Relaxed surfaces of YHfZr2N4 (R3m)

Miller indices refer to the conventional cell with roughly a = 3.3 Å, c = 32.3 Å. A slab's termination, or an adsorbate's site, needn't be the most stable one. Unless it was free, the lattice is the bulk crystal's, which may come from another functional.

A (01-18) slab (5 Hf, 20 N, 5 Y and 10 Zr atoms), relaxed in r2SCAN with the first 8 atoms held:
40
Lattice="3.2719 0 0 0 13.1435 0 0 0 24.7488" pbc="T T F"
Hf 1.636 11.537 12.349
N 0 13.091 12.287
Y 1.636 1.738 12.391
Zr 1.636 5.081 12.43
N 0 6.691 12.407
Zr 1.636 8.308 12.389
N 0 9.97 12.403
N 0 3.483 12.462
N 0 3.154 7.685
Y 1.636 5.032 7.699
N 0 9.947 7.72
N 0 0.067 7.773
N 0 6.766 7.759
Hf 1.636 1.631 7.86
Zr 1.636 8.359 7.925
Zr 1.636 11.529 7.923
N 1.636 1.588 9.952
Y 0 3.402 10.085
N 1.636 5.11 10.064
Zr 0 6.692 10.098
N 1.636 8.314 10.092
Zr 0 9.948 10.089
N 1.636 11.595 10.118
Hf 0 13.135 10.074
Y 0 0.082 14.702
Zr 0 3.453 14.716
N 1.636 5.062 14.705
Zr 0 6.681 14.671
N 1.636 8.345 14.71
Hf 0 9.927 14.672
N 1.636 11.465 14.675
N 1.636 1.836 14.806
Hf 1.636 8.26 16.827
Zr 1.636 1.84 16.945
Zr 1.636 5.063 16.873
N 0 6.72 17.039
N 0 9.806 16.967
N 0 0.236 17.104
N 0 3.452 17.065
Y 1.636 11.594 17.072

A (0 1 -1 11) slab (10 Hf, 40 N, 10 Y and 20 Zr atoms), relaxed in r2SCAN with the first 30 atoms held:
80
Lattice="6.5439 0 0 1.636 14.9533 0 0 0 25.4894" pbc="T T F"
N 3.272 6.16 10.976
N 6.544 6.16 10.976
Hf 1.636 7.717 11.167
Hf 4.908 7.717 11.167
N 3.272 9.261 11.346
N 6.544 9.261 11.346
Y 1.636 11.014 11.726
Y 4.908 11.014 11.726
N 3.272 12.726 12.067
N 6.544 12.726 12.067
Zr 1.636 14.31 12.283
Zr 4.908 14.31 12.283
N 1.636 0.951 12.51
N 4.908 0.951 12.51
Zr 3.272 2.551 12.743
Zr 6.544 2.551 12.743
N 1.636 4.191 13.014
N 4.908 4.191 13.014
Hf 3.272 5.748 13.204
Hf 6.544 5.748 13.204
N 1.636 7.293 13.384
N 4.908 7.293 13.384
Y 3.272 9.045 13.764
Y 6.544 9.045 13.764
N 1.636 10.757 14.104
N 4.908 10.757 14.104
Zr 3.272 12.341 14.321
Zr 6.544 12.341 14.321
N 1.636 13.935 14.548
N 4.908 13.935 14.548
Y 6.544 0.412 7.552
N 1.539 1.894 8.053
N 5.005 1.894 8.053
Zr 3.272 3.239 8.334
Zr 6.544 3.437 8.403
N 1.659 4.937 8.4
N 4.886 4.938 8.401
Zr 3.273 6.432 8.808
Zr 6.545 6.485 8.823
N 1.64 8.113 8.924
N 4.904 8.11 8.93
Hf 3.267 9.635 9.263
Hf 6.549 9.644 9.264
N 4.908 11.158 9.334
N 1.637 11.13 9.379
Y 3.277 12.942 9.577
Y 6.538 12.946 9.579
N 1.636 14.713 9.867
N 4.908 14.653 10.079
Zr 1.668 1.274 10.199
Zr 4.876 1.274 10.2
N 3.272 2.91 10.472
N 6.544 2.919 10.492
Zr 1.649 4.543 10.732
Zr 4.894 4.542 10.731
Zr 1.623 0.567 14.732
Zr 4.921 0.569 14.732
N 3.272 2.218 15.013
N 6.544 2.234 15.044
Hf 1.604 3.85 15.281
Hf 4.939 3.849 15.281
N 6.544 5.357 15.369
N 3.272 5.299 15.548
Y 1.636 7.133 15.929
Y 4.908 7.13 15.928
N 3.272 8.872 16.101
N 6.544 8.843 16.156
Zr 1.64 10.428 16.243
Zr 4.904 10.417 16.239
N 3.267 11.995 16.622
N 6.548 11.998 16.619
Zr 1.635 13.621 16.69
Zr 4.908 13.569 16.675
N 1.613 0.236 17.07
N 4.931 0.235 17.069
Hf 3.272 1.696 17.053
Hf 6.544 1.887 17.126
N 1.723 3.212 17.388
N 4.821 3.212 17.388
Y 3.272 4.697 17.931

A (01-15) slab (8 Hf, 32 N, 8 Y and 16 Zr atoms), relaxed in r2SCAN with the first 22 atoms held:
64
Lattice="6.5439 0 0 1.636 11.7455 0 0 0 25.6778" pbc="T T F"
N 1.636 5.792 11.226
N 4.908 5.792 11.226
Zr 3.272 4.159 11.54
Zr 6.544 4.159 11.54
N 1.636 2.578 11.878
N 4.908 2.578 11.878
Zr 3.272 1.004 12.218
Zr 6.544 1.004 12.218
N 3.272 11.189 12.564
N 6.544 11.189 12.564
Y 1.636 9.465 12.839
Y 4.908 9.465 12.839
N 3.272 7.689 13.091
N 6.544 7.689 13.091
Hf 1.636 6.178 13.459
Hf 4.908 6.178 13.459
N 3.272 4.652 13.82
N 6.544 4.652 13.82
Zr 1.636 3.02 14.135
Zr 4.908 3.02 14.135
N 3.272 1.438 14.472
N 6.544 1.438 14.472
Y 1.643 11.319 7.476
N 3.159 9.778 7.989
N 6.662 9.779 7.991
Hf 4.907 8.495 8.396
Hf 1.638 8.332 8.477
N 3.308 6.87 8.67
N 6.511 6.868 8.674
Zr 1.634 5.245 9.114
Zr 4.914 5.298 9.1
N 3.28 3.706 9.242
N 6.538 3.738 9.267
N 6.545 0.549 9.716
Zr 1.654 2.201 9.669
Zr 4.897 2.216 9.673
N 3.272 0.674 10.017
Y 3.3 10.694 10.182
Y 6.516 10.695 10.178
N 1.637 8.816 10.506
N 4.908 8.85 10.458
Hf 3.273 7.287 10.93
Hf 6.544 7.288 10.929
Zr 3.271 11.634 14.763
Zr 6.543 11.634 14.768
N 1.636 10.033 15.222
N 4.907 10.059 15.176
Y 3.247 8.249 15.5
Y 6.568 8.247 15.506
N 1.636 6.472 15.631
N 4.907 6.579 15.862
Hf 3.251 4.997 15.996
Hf 6.557 4.981 15.988
N 1.628 3.534 16.416
N 4.915 3.497 16.37
Zr 3.273 1.927 16.58
Zr 6.537 1.878 16.599
N 1.601 0.355 17.058
N 4.939 0.361 17.059
Zr 4.906 10.586 17.237
Zr 1.637 10.436 17.312
N 3.39 9.097 17.703
N 6.418 9.095 17.701
Y 4.899 7.557 18.189
